Relaxed surfaces of ZrHfC2 (R-3m)

Miller indices refer to the conventional cell with roughly a = 3.3 Å, c = 16.2 Å. A slab's termination, or an adsorbate's site, needn't be the most stable one. Unless it was free, the lattice is the bulk crystal's, which may come from another functional.

A (10-14) slab (8 C, 4 Hf and 4 Zr atoms), relaxed in RPBE:
16
Lattice="3.3272 0 0 0 6.654 0 0 0 22.0771" pbc="T T F"
C 0 3.345 7.503
C 0 6.636 7.514
Zr 1.664 1.661 7.59
Hf 1.664 4.993 7.613
Hf 0 0.002 9.88
C 1.664 1.649 9.86
Zr 0 3.324 9.883
C 1.664 5.004 9.852
C 0 0.013 12.217
Hf 1.664 1.661 12.197
C 0 3.313 12.225
Zr 1.664 4.993 12.194
Zr 0 0.002 14.487
Hf 0 3.324 14.464
C 1.664 1.681 14.563
C 1.664 4.972 14.574

A (10-14) slab with H added as an adsorbate (16 C, 1 H, 8 Hf and 8 Zr atoms), relaxed in RPBE with the first 16 atoms held:
33
Lattice="0 6.654 0 -6.6545 0 0 0 0 22.0771" pbc="T T F"
Zr -4.991 1.661 6.34
Zr -1.664 1.661 6.34
C -3.327 3.345 6.253
C 0 3.345 6.253
C -3.327 6.636 6.264
C 0 6.636 6.264
Hf -4.991 4.993 6.363
Hf -1.664 4.993 6.363
Hf -3.327 0.002 8.63
Hf 0 0.002 8.63
C -4.991 1.649 8.61
C -1.664 1.649 8.61
Zr -3.327 3.324 8.633
Zr 0 3.324 8.633
C -4.991 5.004 8.602
C -1.664 5.004 8.602
Hf -4.991 1.66 10.922
Hf -1.664 1.662 10.941
Zr -4.991 4.989 10.938
Zr -1.664 4.995 10.94
C -3.327 0.01 10.978
C 0 0.01 10.978
C -3.322 3.315 10.992
C -0.005 3.315 10.992
Zr -6.627 0.024 13.217
Zr -3.354 0.024 13.217
Hf -6.627 3.293 13.205
Hf -3.354 3.293 13.205
C -4.991 1.662 13.311
C -1.664 1.666 13.311
C -4.991 4.96 13.322
C -1.664 4.944 13.395
H -1.664 5.272 14.479

A (10-14) slab with Cl added as an adsorbate (16 C, 1 Cl, 8 Hf and 8 Zr atoms), relaxed in RPBE with the first 16 atoms held:
33
Lattice="0 6.654 0 -6.6545 0 0 0 0 22.0771" pbc="T T F"
Zr -4.991 1.661 6.34
Zr -1.664 1.661 6.34
C -3.327 3.345 6.253
C 0 3.345 6.253
C -3.327 6.636 6.264
C 0 6.636 6.264
Hf -4.991 4.993 6.363
Hf -1.664 4.993 6.363
Hf -3.327 0.002 8.63
Hf 0 0.002 8.63
C -4.991 1.649 8.61
C -1.664 1.649 8.61
Zr -3.327 3.324 8.633
Zr 0 3.324 8.633
C -4.991 5.004 8.602
C -1.664 5.004 8.602
C -3.327 0.015 10.946
C 0 3.314 10.935
C 0 0.015 10.98
Hf -5.004 1.674 10.968
Hf -1.65 1.674 10.968
C -3.327 3.314 10.986
Zr -5.005 4.979 10.967
Zr -1.649 4.979 10.967
Zr -3.327 0.004 13.238
Hf -3.327 3.326 13.233
Zr 0 0.006 13.262
C -4.972 1.666 13.27
C -1.682 1.666 13.27
C -4.971 4.997 13.283
C -1.683 4.997 13.283
Hf 0 3.329 13.483
Cl 0 3.317 15.924

A (10-14) slab with Cl added as an adsorbate (16 C, 1 Cl, 8 Hf and 8 Zr atoms), relaxed in RPBE with the first 16 atoms held:
33
Lattice="0 6.654 0 -6.6545 0 0 0 0 22.0771" pbc="T T F"
Zr -4.991 1.661 6.34
Zr -1.664 1.661 6.34
C -3.327 3.345 6.253
C 0 3.345 6.253
C -3.327 6.636 6.264
C 0 6.636 6.264
Hf -4.991 4.993 6.363
Hf -1.664 4.993 6.363
Hf -3.327 0.002 8.63
Hf 0 0.002 8.63
C -4.991 1.649 8.61
C -1.664 1.649 8.61
Zr -3.327 3.324 8.633
Zr 0 3.324 8.633
C -4.991 5.004 8.602
C -1.664 5.004 8.602
C 0 0.012 10.922
C -3.327 0.013 10.981
Hf -5.005 1.647 10.968
Hf -1.65 1.647 10.968
C -3.327 3.312 10.958
C 0 3.312 10.987
Zr -5.005 5.008 10.967
Zr -1.649 5.008 10.967
Hf -3.327 3.323 13.214
Hf 0 3.321 13.235
Zr -3.327 0.001 13.265
C -4.975 1.694 13.271
C -1.679 1.694 13.271
C -4.974 4.952 13.285
C -1.68 4.952 13.285
Zr 0 6.653 13.515
Cl 0 0.014 15.968

A (10-14) slab with Cl added as an adsorbate (16 C, 1 Cl, 8 Hf and 8 Zr atoms), relaxed in RPBE with the first 16 atoms held:
33
Lattice="0 6.654 0 -6.6545 0 0 0 0 22.0771" pbc="T T F"
Zr -4.991 1.661 6.34
Zr -1.664 1.661 6.34
C -3.327 3.345 6.253
C 0 3.345 6.253
C -3.327 6.636 6.264
C 0 6.636 6.264
Hf -4.991 4.993 6.363
Hf -1.664 4.993 6.363
Hf -3.327 0.002 8.63
Hf 0 0.002 8.63
C -4.991 1.649 8.61
C -1.664 1.649 8.61
Zr -3.327 3.324 8.633
Zr 0 3.324 8.633
C -4.991 5.004 8.602
C -1.664 5.004 8.602
C -6.651 0.012 10.975
C -3.331 0.012 10.975
Hf -4.991 1.64 10.954
Hf -1.664 1.652 10.968
C -3.31 3.312 10.958
C -0.018 3.312 10.958
Zr -4.991 5.02 10.955
Zr -1.664 5.003 10.967
C -4.991 1.771 13.197
Hf -6.641 3.322 13.198
Hf -3.34 3.322 13.198
C -4.991 4.874 13.208
C -1.664 1.645 13.308
C -1.664 5.004 13.321
Zr -6.637 0.001 13.379
Zr -3.344 0.001 13.379
Cl -4.991 6.651 15.603
